Relaxed surfaces of InAl2P3 (Cc)

Miller indices refer to the conventional cell with roughly a = 6.9 Å, b = 12.0 Å, c = 6.9 Å, beta = 109.3°. A slab's termination, or an adsorbate's site, needn't be the most stable one. Unless it was free, the lattice is the bulk crystal's, which may come from another functional.

A (010) slab (8 Al, 4 In and 12 P atoms), relaxed in r2SCAN+rVV10:
24
Lattice="6.8428 0 0 -2.2631 6.4635 0 0 0 24.2704" pbc="T T F"
P 5.724 0.662 7.002
P 1.304 4.068 7.056
In -0.904 3.064 7.633
Al 1.417 6.289 7.656
Al 6.759 0.051 9.033
P 2.146 0.907 9.039
Al 2.211 3.302 9.093
P 4.428 4.154 9.328
P 5.72 0.933 10.994
P 1.075 3.963 11.106
In 3.345 0.053 11.15
Al 5.634 3.287 11.202
In 6.766 0.053 13.12
Al 2.213 3.287 13.069
P 4.497 3.963 13.165
P 2.298 0.933 13.276
P 1.006 4.154 14.942
Al 3.337 0.051 15.237
P 5.568 0.907 15.232
Al 5.632 3.302 15.178
In 2.517 3.064 16.637
Al -2.005 6.289 16.615
P 4.726 4.068 17.215
P 2.302 0.662 17.269

A (101) slab (24 Al, 12 In and 36 P atoms), relaxed in r2SCAN+rVV10 with the first 24 atoms held:
72
Lattice="11.1667 0 0 0 11.8808 0 0 0 24.4557" pbc="T T F"
P 7.033 6.916 11.131
P 1.45 10.906 11.131
Al 2.785 0.984 11.236
In 8.369 1.026 11.234
P 1.31 2.839 11.244
P 6.894 3.101 11.244
In 2.785 4.915 11.234
Al 8.369 4.956 11.236
Al 8.37 8.868 11.24
Al 2.786 8.953 11.24
P 1.41 7.047 11.345
P 6.993 10.774 11.345
P 4.24 0.975 13.111
P 9.823 4.965 13.111
Al 5.576 2.927 13.22
Al 11.16 3.013 13.22
Al 11.159 6.924 13.217
In 5.575 6.966 13.214
P 9.684 8.78 13.224
P 4.1 9.041 13.224
Al 5.575 10.897 13.217
In 11.159 10.855 13.214
P 9.783 1.107 13.325
P 4.2 4.834 13.325
P 1.374 6.915 7.003
P 6.958 10.906 7.003
P 6.769 2.811 7.148
P 1.185 3.129 7.148
P 6.807 7.089 7.12
P 1.223 10.732 7.12
Al 8.031 0.949 7.704
In 2.387 1.002 7.651
In 7.97 4.938 7.651
Al 2.448 4.991 7.704
Al 2.418 8.839 7.723
Al 8.001 8.982 7.723
P 9.87 0.978 9.139
P 4.287 4.963 9.139
Al 0.033 2.952 9.206
Al 5.616 2.988 9.206
In 0.034 6.95 9.182
Al 5.622 6.941 9.167
Al 0.039 10.881 9.167
In 5.617 10.871 9.182
P 4.142 8.798 9.295
P 9.725 9.023 9.295
P 4.22 1.092 9.361
P 9.803 4.848 9.361
P 1.475 6.918 15.085
P 7.058 10.904 15.085
P 6.928 2.845 15.172
P 1.345 3.096 15.172
In 2.836 1.032 15.29
Al 8.4 0.978 15.266
In 8.42 4.908 15.29
Al 2.817 4.962 15.266
P 7.02 7.028 15.327
Al 2.815 8.869 15.255
Al 8.399 8.952 15.255
P 1.436 10.793 15.327
Al 5.201 2.987 16.736
Al 10.784 2.954 16.736
Al 5.167 6.912 16.717
Al 10.751 10.909 16.717
In 10.827 6.931 16.836
In 5.243 10.891 16.836
P 9.662 0.994 17.261
P 4.079 4.947 17.261
P 3.967 8.785 17.318
P 9.55 9.036 17.318
P 4.094 1.126 17.531
P 9.677 4.815 17.531

A (33-1) slab (24 Al, 12 In and 36 P atoms), relaxed in r2SCAN+rVV10 with the first 24 atoms held:
72
Lattice="6.8566 0 0 -0.0321 19.3752 0 0 0 24.4565" pbc="T T F"
P 5.355 4.1 11.125
Al 3.145 3.254 11.247
Al 5.393 6.479 11.228
P 0.779 7.19 11.153
In 0.822 9.714 11.234
Al 0.875 0.024 11.253
P 3.086 0.883 11.338
P 3.262 10.419 11.269
In 3.164 12.943 11.27
P 5.566 13.788 11.256
Al 5.452 16.167 11.271
P 0.799 17.029 11.353
P 6.507 0.737 13.131
P 4.194 17.023 13.103
Al 4.264 0.026 13.206
In 6.549 3.261 13.212
P 2.132 3.966 13.247
In 2.035 6.491 13.248
P 4.436 7.336 13.234
Al 4.322 9.714 13.249
Al 6.57 12.947 13.231
Al 1.983 16.176 13.225
P 6.527 10.576 13.331
P 1.924 13.806 13.316
P 3.149 0.61 6.968
P 0.796 16.971 7.014
P 5.688 3.863 7.082
P 1.122 7.315 7.16
P 3.242 10.46 7.221
P 5.472 13.684 7.189
In 3.406 2.999 7.648
In 5.773 6.28 7.696
Al 5.709 15.929 7.712
Al 1.074 19.172 7.686
Al 1.2 9.541 7.78
Al 3.456 12.696 7.756
In 4.274 0.036 9.205
Al 6.58 3.29 9.204
Al 1.992 6.516 9.21
Al 4.257 9.714 9.213
P 6.474 10.574 9.152
Al 6.497 12.951 9.186
P 1.893 13.656 9.166
In 1.908 16.182 9.183
P 6.678 0.901 9.298
P 4.34 16.887 9.308
P 1.945 4.131 9.369
P 4.211 7.345 9.364
P 3.041 10.58 15.084
P 5.341 13.692 15.109
P 3.273 0.897 15.187
Al 3.098 12.971 15.245
P 0.958 16.916 15.23
In 0.872 0.069 15.299
Al 3.151 3.267 15.282
P 5.359 4.137 15.291
Al 5.388 6.506 15.287
P 0.763 7.354 15.306
Al 0.821 9.742 15.294
In 5.374 16.221 15.255
Al 6.832 3.061 16.732
Al 2.251 6.215 16.688
In 4.541 9.488 16.792
In 0.072 12.75 16.819
Al 2.414 15.979 16.778
Al 4.586 19.254 16.791
P 2.037 3.976 17.234
P 4.304 7.063 17.313
P 2.31 13.735 17.346
P 6.807 10.339 17.422
P 6.603 0.872 17.451
P 4.352 17.043 17.458

A (010) slab (12 Al, 6 In and 18 P atoms), relaxed in r2SCAN+rVV10 with the first 16 atoms held:
36
Lattice="6.8428 0 0 -2.2631 6.4635 0 0 0 30.2108" pbc="T T F"
Al -1.132 3.233 11.151
P 1.139 3.92 11.16
Al 2.289 3.233 13.119
P 4.56 3.92 13.11
P 2.362 0.886 13.242
In 4.578 6.463 13.161
P 1.091 4.093 14.975
Al 3.424 0.004 15.148
Al -1.129 3.236 15.062
P 5.644 0.861 15.236
In 2.288 3.231 17.05
P 4.652 4.118 16.969
Al -0.001 0.002 17.091
P 2.271 0.688 17.1
Al 3.421 0.002 19.06
P 5.692 0.688 19.051
P 5.788 0.614 6.996
P 1.369 4.022 7.079
In -0.848 3.018 7.615
Al 1.478 6.25 7.651
Al 6.823 0.008 9.034
P 2.21 0.867 9.037
Al 2.261 3.263 9.13
P 4.488 4.109 9.306
P 5.803 0.878 11.006
In 3.426 0.004 11.129
In -1.127 3.236 19.082
P 1.25 4.11 19.205
P 2.198 0.877 20.905
Al 6.814 0.031 21.081
Al 2.27 3.24 21.177
P 4.499 4.099 21.173
Al -0.812 3.018 22.56
In 1.442 6.25 22.596
P 5.922 0.79 23.132
P 1.235 3.846 23.215
